Relaxed structures from a DFT study of these cases:
- interstitial Nb in CoSi2 (Fm-3m)
- off-center Nb on Co's site in CoSi2 (Fm-3m)
- Nb on Si's site in CoSi2 (Fm-3m)

They can include metastable forms and reference structures, such as a clean host or a free molecule. Learned potentials proposed many of the starting structures, and made any amorphous part.

A periodic cell (Co64NbSi128), relaxed in r2SCAN:
193
Lattice="0 10.632 10.632 10.632 0 10.632 10.632 10.632 0" pbc="T T T"
Co 2.658 2.658 0.019
Co 7.974 7.974 -0.002
Si 1.209 1.209 1.209
Si 4.107 4.107 1.209
Si 6.658 6.658 1.331
Si 9.29 9.29 1.331
Co 2.658 0.019 2.658
Co 0.019 2.658 2.658
Nb 2.658 2.658 2.658
Co 5.297 2.658 2.658
Co 2.658 5.297 2.658
Co 7.976 5.316 2.658
Co 5.316 7.976 2.658
Co 10.632 7.972 2.658
Co 7.972 10.632 2.658
Si 6.671 3.988 3.988
Si 9.303 6.645 3.988
Si 3.988 6.671 3.988
Si 6.658 6.658 3.985
Si 6.645 9.303 3.988
Si 9.29 9.29 3.985
Si 11.96 9.277 3.988
Si 9.277 11.96 3.988
Si 4.107 1.209 4.107
Si 1.209 4.107 4.107
Si 4.107 4.107 4.107
Si 11.841 11.841 4.107
Co 2.658 2.658 5.297
Co 7.976 2.658 5.316
Co 10.631 5.317 5.317
Co 2.658 7.976 5.316
Co 7.974 7.974 5.318
Co 13.29 7.972 5.316
Co 5.317 10.631 5.317
Co 7.972 13.29 5.316
Co 5.351 5.351 5.351
Co 10.597 10.597 5.351
Si 9.303 3.988 6.645
Si 9.304 6.644 6.644
Si 11.96 6.645 6.645
Si 3.988 9.303 6.645
Si 6.644 9.304 6.644
Si 6.645 11.96 6.645
Si 6.658 1.331 6.658
Si 3.988 3.988 6.671
Si 6.658 3.985 6.658
Si 1.331 6.658 6.658
Si 3.985 6.658 6.658
Si 6.662 6.662 6.662
Si 9.286 9.286 6.662
Si 11.963 9.29 6.658
Si 14.617 9.29 6.658
Si 9.29 11.963 6.658
Si 11.96 11.96 6.671
Si 14.62 11.96 6.671
Si 9.29 14.617 6.658
Si 11.96 14.62 6.671
Co 7.974 -0.002 7.974
Co 5.316 2.658 7.976
Co 10.632 2.658 7.972
Co 2.658 5.316 7.976
Co 7.974 5.318 7.974
Co 13.29 5.316 7.972
Co -0.002 7.974 7.974
Co 5.318 7.974 7.974
Co 10.63 7.974 7.974
Co 15.95 7.974 7.974
Co 2.658 10.632 7.972
Co 7.974 10.63 7.974
Co 13.29 10.632 7.976
Co 5.316 13.29 7.972
Co 10.632 13.29 7.976
Co 7.974 15.95 7.974
Si 9.29 1.331 9.29
Si 6.645 3.988 9.303
Si 9.29 3.985 9.29
Si 11.96 3.988 9.277
Si 3.988 6.645 9.303
Si 6.644 6.644 9.304
Si 9.286 6.662 9.286
Si 11.963 6.658 9.29
Si 14.617 6.658 9.29
Si 1.331 9.29 9.29
Si 3.985 9.29 9.29
Si 6.662 9.286 9.286
Si 9.304 9.304 9.304
Si 11.96 9.303 9.303
Si 14.619 9.303 9.303
Si 17.276 9.304 9.304
Si 3.988 11.96 9.277
Si 6.658 11.963 9.29
Si 9.303 11.96 9.303
Si 11.962 11.962 9.31
Si 14.618 11.962 9.31
Si 17.277 11.96 9.303
Si 6.658 14.617 9.29
Si 9.303 14.619 9.303
Si 11.962 14.618 9.31
Si 14.618 14.618 9.31
Si 9.304 17.276 9.304
Si 11.96 17.277 9.303
Co 7.972 2.658 10.632
Co 5.317 5.317 10.631
Co 10.597 5.351 10.597
Co 2.658 7.972 10.632
Co 7.974 7.974 10.63
Co 13.29 7.976 10.632
Co 5.351 10.597 10.597
Co 10.631 10.631 10.631
Co 15.949 10.631 10.631
Co 7.976 13.29 10.632
Co 13.29 13.29 10.635
Co 10.631 15.949 10.631
Si 11.841 4.107 11.841
Si 4.107 11.841 11.841
Si 9.277 3.988 11.96
Si 6.645 6.645 11.96
Si 9.29 6.658 11.963
Si 11.96 6.671 11.96
Si 14.62 6.671 11.96
Si 3.988 9.277 11.96
Si 6.658 9.29 11.963
Si 9.303 9.303 11.96
Si 11.962 9.31 11.962
Si 14.618 9.31 11.962
Si 17.277 9.303 11.96
Si 6.671 11.96 11.96
Si 9.31 11.962 11.962
Si 11.961 11.961 11.961
Si 14.619 11.961 11.961
Si 17.27 11.962 11.962
Si 19.909 11.96 11.96
Si 6.671 14.62 11.96
Si 9.31 14.618 11.962
Si 11.961 14.619 11.961
Si 14.619 14.619 11.961
Si 17.27 14.618 11.962
Si 9.303 17.277 11.96
Si 11.962 17.27 11.962
Si 14.618 17.27 11.962
Si 11.96 19.909 11.96
Co 7.972 5.316 13.29
Co 5.316 7.972 13.29
Co 10.632 7.976 13.29
Co 7.976 10.632 13.29
Co 13.29 10.635 13.29
Co 10.635 13.29 13.29
Co 15.945 13.29 13.29
Co 13.29 15.945 13.29
Si 9.29 6.658 14.617
Si 11.96 6.671 14.62
Si 6.658 9.29 14.617
Si 9.303 9.303 14.619
Si 11.962 9.31 14.618
Si 14.618 9.31 14.618
Si 6.671 11.96 14.62
Si 9.31 11.962 14.618
Si 11.961 11.961 14.619
Si 14.619 11.961 14.619
Si 17.27 11.962 14.618
Si 9.31 14.618 14.618
Si 11.961 14.619 14.619
Si 14.619 14.619 14.619
Si 17.27 14.618 14.618
Si 19.909 14.62 14.62
Si 11.962 17.27 14.618
Si 14.618 17.27 14.618
Si 17.277 17.277 14.619
Si 14.62 19.909 14.62
Co 7.974 7.974 15.95
Co 10.631 10.631 15.949
Co 13.29 13.29 15.945
Co 15.949 15.949 15.949
Co 21.229 15.983 15.983
Co 15.983 21.229 15.983
Si 9.304 9.304 17.276
Si 11.96 9.303 17.277
Si 9.303 11.96 17.277
Si 11.962 11.962 17.27
Si 14.618 11.962 17.27
Si 11.962 14.618 17.27
Si 14.618 14.618 17.27
Si 17.277 14.619 17.277
Si 14.619 17.277 17.277
Si 17.276 17.276 17.276
Si 19.918 17.294 17.294
Si 17.294 19.918 17.294
Si 11.96 11.96 19.909
Si 14.62 14.62 19.909
Si 17.294 17.294 19.918
Si 19.918 19.918 19.918
Co 15.983 15.983 21.229
Co 21.229 21.229 21.229

A periodic cell (Co63NbSi128), relaxed in r2SCAN:
192
Lattice="0 10.632 10.632 10.632 0 10.632 10.632 10.632 0" pbc="T T T"
Si 3.991 3.972 1.312
Si 6.662 6.676 1.306
Si 9.313 9.458 1.319
Si 1.668 1.434 1.668
Co 2.649 5.29 2.649
Co 7.993 5.355 2.639
Co 10.632 8.07 2.621
Co 10.632 13.213 2.621
Co 5.298 7.947 2.653
Co 7.854 10.601 2.778
Si 4.037 1.375 4.037
Si 1.312 3.972 3.991
Si 3.991 3.985 3.991
Si 6.659 4.016 3.973
Si 3.978 6.623 3.978
Si 6.647 6.635 3.985
Si 9.326 6.676 3.97
Si 6.596 9.229 4.036
Si 9.283 9.306 4.017
Si 11.98 9.306 4.017
Si 9.282 11.942 4.092
Si 11.982 11.942 4.092
Co 5.316 5.318 5.316
Co 2.653 7.947 5.298
Co 7.979 7.947 5.334
Co 5.316 10.625 5.316
Co 10.632 10.619 5.35
Co 7.977 13.31 5.341
Co 13.287 13.31 5.341
Co 10.632 15.949 5.322
Si 6.595 1.375 6.595
Si 6.641 3.985 6.641
Si 9.32 3.972 6.641
Si 3.985 6.635 6.647
Si 4.036 9.229 6.596
Si 3.973 4.016 6.659
Si 6.654 6.623 6.654
Si 9.308 6.63 6.656
Si 11.956 6.63 6.656
Si 1.306 6.676 6.662
Si 6.654 9.296 6.654
Si 9.301 9.285 6.661
Si 11.963 9.285 6.661
Si 14.609 9.296 6.654
Si 6.654 11.96 6.654
Si 9.304 11.97 6.677
Si 11.96 11.97 6.677
Si 14.61 11.96 6.654
Si 9.303 14.638 6.665
Si 11.961 14.638 6.665
Co 2.778 10.601 7.854
Co 7.983 5.29 7.983
Co 2.639 5.355 7.993
Co 5.334 7.947 7.979
Co 10.632 7.962 7.982
Co 7.979 10.628 7.979
Co 13.285 10.628 7.979
Co 5.341 13.31 7.977
Co 10.632 13.305 7.987
Co 15.923 13.31 7.977
Co 7.993 15.986 7.993
Si 8.964 1.434 8.964
Si 6.641 3.972 9.32
Si 9.309 3.996 9.309
Si 11.955 3.996 9.309
Si 6.656 6.63 9.308
Si 9.303 6.641 9.303
Si 11.961 6.641 9.303
Si 14.608 6.63 9.308
Si 3.97 6.676 9.326
Si 4.017 9.306 9.283
Si 6.661 9.285 9.301
Si 9.307 9.298 9.307
Si 11.957 9.298 9.307
Si 14.603 9.285 9.301
Si 17.247 9.306 9.283
Si 1.319 9.458 9.313
Si 4.092 11.942 9.282
Si 17.172 11.942 9.282
Si 6.677 11.97 9.304
Si 9.308 11.966 9.308
Si 11.956 11.966 9.308
Si 14.587 11.97 9.304
Si 6.665 14.638 9.303
Si 9.313 14.646 9.313
Si 11.951 14.646 9.313
Si 14.599 14.638 9.303
Si 9.311 17.33 9.311
Si 11.953 17.33 9.311
Nb 10.632 0.874 10.632
Co 10.632 5.313 10.632
Co 7.982 7.962 10.632
Co 13.282 7.962 10.632
Co 2.621 8.07 10.632
Co 18.643 8.07 10.632
Co 5.35 10.619 10.632
Co 10.632 10.633 10.632
Co 15.914 10.619 10.632
Co 2.621 13.213 10.632
Co 18.642 13.213 10.632
Co 7.987 13.305 10.632
Co 13.277 13.305 10.632
Co 5.322 15.949 10.632
Co 15.942 15.949 10.632
Co 10.632 15.992 10.632
Si 17.273 14.604 11.944
Si 14.602 17.308 11.937
Si 9.309 3.996 11.955
Si 11.955 3.996 11.955
Si 6.656 6.63 11.956
Si 9.303 6.641 11.961
Si 11.961 6.641 11.961
Si 14.608 6.63 11.956
Si 4.017 9.306 11.98
Si 6.661 9.285 11.963
Si 9.307 9.298 11.957
Si 11.957 9.298 11.957
Si 14.603 9.285 11.963
Si 17.247 9.306 11.98
Si 4.092 11.942 11.982
Si 17.172 11.942 11.982
Si 6.677 11.97 11.96
Si 9.308 11.966 11.956
Si 11.956 11.966 11.956
Si 14.587 11.97 11.96
Si 6.665 14.638 11.961
Si 9.313 14.646 11.951
Si 11.951 14.646 11.951
Si 14.599 14.638 11.961
Si 9.311 17.33 11.953
Si 11.953 17.33 11.953
Si 11.951 20.09 11.951
Si 19.596 12.066 12.3
Co 10.632 7.962 13.282
Co 7.979 10.628 13.285
Co 13.285 10.628 13.285
Co 5.341 13.31 13.287
Co 10.632 13.305 13.277
Co 15.923 13.31 13.287
Co 18.615 15.922 13.281
Co 13.271 15.986 13.271
Co 15.966 18.579 13.285
Co 13.41 21.232 13.41
Si 9.308 6.63 14.608
Si 11.956 6.63 14.608
Si 6.654 9.296 14.609
Si 9.301 9.285 14.603
Si 11.963 9.285 14.603
Si 14.609 9.296 14.609
Si 6.654 11.96 14.61
Si 9.304 11.97 14.587
Si 11.96 11.97 14.587
Si 14.61 11.96 14.61
Si 9.303 14.638 14.599
Si 11.961 14.638 14.599
Si 14.605 14.648 14.605
Si 17.273 14.617 14.623
Si 19.952 14.604 14.623
Si 11.937 17.308 14.602
Si 14.617 17.267 14.617
Si 17.286 17.255 14.61
Si 17.227 12.007 14.669
Si 14.668 19.861 14.668
Co 10.632 10.619 15.914
Co 7.977 13.31 15.923
Co 13.287 13.31 15.923
Co 10.632 15.949 15.942
Co 15.948 15.95 15.948
Co 18.611 18.579 15.93
Co 15.948 21.257 15.948
Co 13.285 18.579 15.966
Si 9.283 9.306 17.247
Si 11.98 9.306 17.247
Si 9.282 11.942 17.172
Si 11.982 11.942 17.172
Si 14.669 12.007 17.227
Si 17.228 19.861 17.228
Si 11.944 14.604 17.273
Si 14.623 14.617 17.273
Si 17.291 14.648 17.291
Si 14.61 17.255 17.286
Si 17.279 17.267 17.279
Si 19.958 17.308 17.294
Co 18.486 21.232 18.486
Co 10.632 8.07 18.643
Co 10.632 13.213 18.642
Co 13.281 15.922 18.615
Co 15.93 18.579 18.611
Si 12.3 12.066 19.596
Si 19.945 20.09 19.945
Si 14.623 14.604 19.952
Si 17.294 17.308 19.958

A periodic cell (Co64NbSi127), relaxed in r2SCAN:
192
Lattice="0 10.632 10.632 10.632 0 10.632 10.632 10.632 0" pbc="T T T"
Co 5.326 5.326 0
Co 7.964 7.964 0
Nb 1.329 1.329 1.329
Si 3.997 3.997 1.33
Si 6.645 6.645 1.336
Si 9.292 9.292 1.33
Co 5.329 2.666 2.666
Co 2.666 5.329 2.666
Co 10.624 7.961 2.666
Co 7.961 10.624 2.666
Si 3.997 1.33 3.997
Si 1.33 3.997 3.997
Si 3.986 3.986 3.986
Si 6.65 3.993 3.993
Si 3.993 6.65 3.993
Si 6.645 6.645 3.984
Si 9.297 6.64 3.993
Si 6.64 9.297 3.993
Si 9.304 9.304 3.986
Si 11.96 9.292 3.997
Si 9.292 11.96 3.997
Si 11.961 11.961 4.045
Co 5.326 0 5.326
Co 2.666 2.666 5.329
Co 0 5.326 5.326
Co 5.318 5.318 5.318
Co 7.971 7.971 5.318
Co 13.29 7.964 5.326
Co 10.624 10.624 5.329
Co 7.964 13.29 5.326
Si 6.645 1.336 6.645
Si 3.993 3.993 6.65
Si 6.645 3.984 6.645
Si 9.297 3.993 6.64
Si 1.336 6.645 6.645
Si 3.984 6.645 6.645
Si 6.645 6.645 6.645
Si 9.306 6.645 6.645
Si 11.954 6.645 6.645
Si 3.993 9.297 6.64
Si 6.645 9.306 6.645
Si 9.297 9.297 6.65
Si 14.618 9.304 6.647
Si 6.645 11.954 6.645
Si 9.304 14.618 6.647
Si 11.961 9.299 6.651
Si 9.299 11.961 6.651
Si 11.961 11.961 6.652
Si 14.623 11.961 6.651
Si 11.961 14.623 6.651
Co 7.964 0 7.964
Co 10.624 2.666 7.961
Co 7.971 5.318 7.971
Co 13.29 5.326 7.964
Co 0 7.964 7.964
Co 5.318 7.971 7.971
Co 10.63 7.976 7.976
Co 15.946 7.975 7.975
Co 2.666 10.624 7.961
Co 7.976 10.63 7.976
Co 13.289 10.632 7.973
Co 5.326 13.29 7.964
Co 10.632 13.289 7.973
Co 15.946 13.291 7.976
Co 7.975 15.946 7.975
Co 13.291 15.946 7.976
Si 9.292 1.33 9.292
Si 6.64 3.993 9.297
Si 9.304 3.986 9.304
Si 11.96 3.997 9.292
Si 3.993 6.64 9.297
Si 6.645 6.645 9.306
Si 9.297 6.65 9.297
Si 14.618 6.647 9.304
Si 11.961 6.651 9.299
Si 1.33 9.292 9.292
Si 3.986 9.304 9.304
Si 6.65 9.297 9.297
Si 9.304 9.304 9.304
Si 11.962 9.304 9.304
Si 14.617 9.305 9.305
Si 17.275 9.304 9.304
Si 3.997 11.96 9.292
Si 6.651 11.961 9.299
Si 9.304 11.962 9.304
Si 11.961 11.961 9.305
Si 14.618 11.96 9.304
Si 17.271 11.961 9.299
Si 6.647 14.618 9.304
Si 9.305 14.617 9.305
Si 11.96 14.618 9.304
Si 14.618 14.618 9.304
Si 9.304 17.275 9.304
Si 11.961 17.271 9.299
Co 7.961 2.666 10.624
Co 10.624 5.329 10.624
Co 2.666 7.961 10.624
Co 7.976 7.976 10.63
Co 13.289 7.973 10.632
Co 5.329 10.624 10.624
Co 10.633 10.633 10.633
Co 15.949 10.632 10.632
Co 7.973 13.289 10.632
Co 13.289 13.289 10.633
Co 10.632 15.949 10.632
Co 15.946 15.946 10.63
Si 9.292 3.997 11.96
Si 11.961 4.045 11.961
Si 6.645 6.645 11.954
Si 9.299 6.651 11.961
Si 11.961 6.652 11.961
Si 14.623 6.651 11.961
Si 3.997 9.292 11.96
Si 6.651 9.299 11.961
Si 9.304 9.304 11.962
Si 11.961 9.305 11.961
Si 14.618 9.304 11.96
Si 17.271 9.299 11.961
Si 4.045 11.961 11.961
Si 6.652 11.961 11.961
Si 9.305 11.961 11.961
Si 11.961 11.961 11.961
Si 14.617 11.961 11.961
Si 17.27 11.961 11.961
Si 19.877 11.961 11.961
Si 6.651 14.623 11.961
Si 9.304 14.618 11.96
Si 11.961 14.617 11.961
Si 14.618 14.618 11.962
Si 17.271 14.623 11.961
Si 9.299 17.271 11.961
Si 11.961 17.27 11.961
Si 14.623 17.271 11.961
Si 11.961 19.877 11.961
Co 7.964 5.326 13.29
Co 5.326 7.964 13.29
Co 10.632 7.973 13.289
Co 15.946 7.976 13.291
Co 7.973 10.632 13.289
Co 13.289 10.633 13.289
Co 10.633 13.289 13.289
Co 15.949 13.289 13.289
Co 21.231 13.323 13.323
Co 7.976 15.946 13.291
Co 13.289 15.949 13.289
Co 13.323 21.231 13.323
Si 9.304 6.647 14.618
Si 11.961 6.651 14.623
Si 6.647 9.304 14.618
Si 9.305 9.305 14.617
Si 11.96 9.304 14.618
Si 14.618 9.304 14.618
Si 6.651 11.961 14.623
Si 9.304 11.96 14.618
Si 11.961 11.961 14.617
Si 14.618 11.962 14.618
Si 17.271 11.961 14.623
Si 9.304 14.618 14.618
Si 11.962 14.618 14.618
Si 14.617 14.617 14.617
Si 17.275 14.618 14.618
Si 19.905 14.649 14.649
Si 11.961 17.271 14.623
Si 14.618 17.275 14.618
Si 17.277 17.277 14.628
Si 14.649 19.905 14.649
Co 7.975 7.975 15.946
Co 13.291 7.976 15.946
Co 10.632 10.632 15.949
Co 15.946 10.63 15.946
Co 7.976 13.291 15.946
Co 13.289 13.289 15.949
Co 10.63 15.946 15.946
Co 15.946 15.946 15.946
Si 9.304 9.304 17.275
Si 11.961 9.299 17.271
Si 9.299 11.961 17.271
Si 11.961 11.961 17.27
Si 14.623 11.961 17.271
Si 11.961 14.623 17.271
Si 14.618 14.618 17.275
Si 17.277 14.628 17.277
Si 14.628 17.277 17.277
Si 17.277 17.277 17.277
Si 19.926 17.277 17.277
Si 17.277 19.926 17.277
Si 11.961 11.961 19.877
Si 14.649 14.649 19.905
Si 17.277 17.277 19.926
Si 19.905 19.905 19.905
Co 13.323 13.323 21.231
Co 21.231 21.231 21.231
